Relaxed structures: Fm-3m ThN(100) on P4/mmm FePt(100)

3 cells of ThN(100) on 4 of FePt(100), with [011] along [001]; the film is strained by +1.7% and −0.4% in the plane and −0.2% along its normal. The learned potential PET-MAD placed the film on the substrate, for up to three pairs of terminations. DFT then relaxed up to 6 Å on each side of the interface, with the rest of the substrate held and the rest of the film rigid, and the same atoms of each slab alone.

The strained slab of Fm-3m ThN(100) alone (15 N and 15 Th atoms), relaxed in r2SCAN+rVV10:
30
Lattice="0 3.7091 0 -10.9088 0 0 0 0 23.04" pbc="T T F"
N -8.642 0.007 6.491
N -5.004 0.007 6.495
N -1.371 0.007 6.495
Th -10.464 1.857 6.474
Th -6.83 1.857 6.474
Th -3.193 1.857 6.472
N -10.465 1.858 8.823
N -6.827 1.858 8.823
N -3.192 1.858 8.819
Th -8.646 0.003 9.036
Th -5.01 0.003 9.037
Th -1.373 0.003 9.037
N -8.646 0.003 11.52
N -5.009 0.003 11.52
N -1.373 0.003 11.52
Th -10.464 1.857 11.52
Th -6.827 1.857 11.52
Th -3.191 1.857 11.52
Th -8.643 0.001 14.013
Th -5.007 0.001 14.013
Th -1.371 0.001 14.013
N -10.461 1.857 14.154
N -6.825 1.857 14.154
N -3.189 1.857 14.154
N -8.642 0.006 16.453
N -5.005 0.006 16.453
N -1.369 0.006 16.453
Th -10.461 1.854 16.52
Th -6.825 1.854 16.52
Th -3.189 1.854 16.52

The interface (20 Fe, 15 N, 20 Pt and 15 Th atoms), relaxed in r2SCAN+rVV10:
70
Lattice="0 3.7091 0 -10.9088 0 0 0 0 38.4" pbc="T T F"
Fe -8.182 0 6.876
Fe -5.454 0 6.876
Fe -2.727 0 6.876
Fe 0 0 6.876
Pt -9.545 1.855 8.24
Pt -6.818 1.855 8.24
Pt -4.091 1.855 8.24
Pt -1.364 1.855 8.24
Fe -8.182 0 9.604
Fe -5.454 0 9.604
Fe -2.727 0 9.604
Fe 0 0 9.604
Pt -9.545 1.855 10.967
Pt -6.818 1.855 10.967
Pt -4.091 1.855 10.967
Pt -1.364 1.855 10.967
Fe -8.182 0 12.331
Fe -5.454 0 12.331
Fe -2.727 0 12.331
Fe 0 0 12.331
Pt -9.545 1.855 13.694
Pt -6.818 1.855 13.694
Pt -4.091 1.855 13.694
Pt -1.364 1.855 13.694
Fe -10.875 0 15.039
Fe -8.215 0 15.04
Fe -5.493 0 15.018
Fe -2.693 0 15.019
Pt -4.094 1.855 16.292
Pt -6.842 1.855 16.441
Pt -1.344 1.855 16.438
Pt -9.547 1.855 16.5
Fe -5.451 0 17.624
Fe -2.739 0 17.619
Fe -10.901 0 17.813
Fe -8.194 0 17.815
Pt -4.094 1.855 18.919
Pt -6.696 1.855 19.16
Pt -1.494 1.855 19.155
Pt -9.551 1.855 19.253
Th -4.11 0 21.09
Th -7.786 0 21.189
Th -0.428 0.001 21.19
N -6.076 1.855 21.422
N -2.132 1.855 21.423
N -9.559 1.855 21.475
N -4.108 0.001 23.63
N -7.74 0 23.712
N -0.476 0.001 23.711
Th -5.916 1.855 23.824
Th -2.3 1.855 23.822
Th -9.562 1.855 23.872
Th -7.744 0 26.36
Th -4.108 0 26.36
Th -0.472 0 26.36
N -9.563 1.855 26.36
N -5.926 1.855 26.36
N -2.29 1.855 26.36
Th -9.56 1.853 28.854
Th -5.924 1.853 28.854
Th -2.288 1.853 28.854
N -7.742 0 28.994
N -4.106 0 28.994
N -0.469 0 28.994
N -9.559 1.858 31.294
N -5.922 1.858 31.294
N -2.286 1.858 31.294
Th -7.742 3.706 31.36
Th -4.106 3.706 31.36
Th -0.469 3.706 31.36
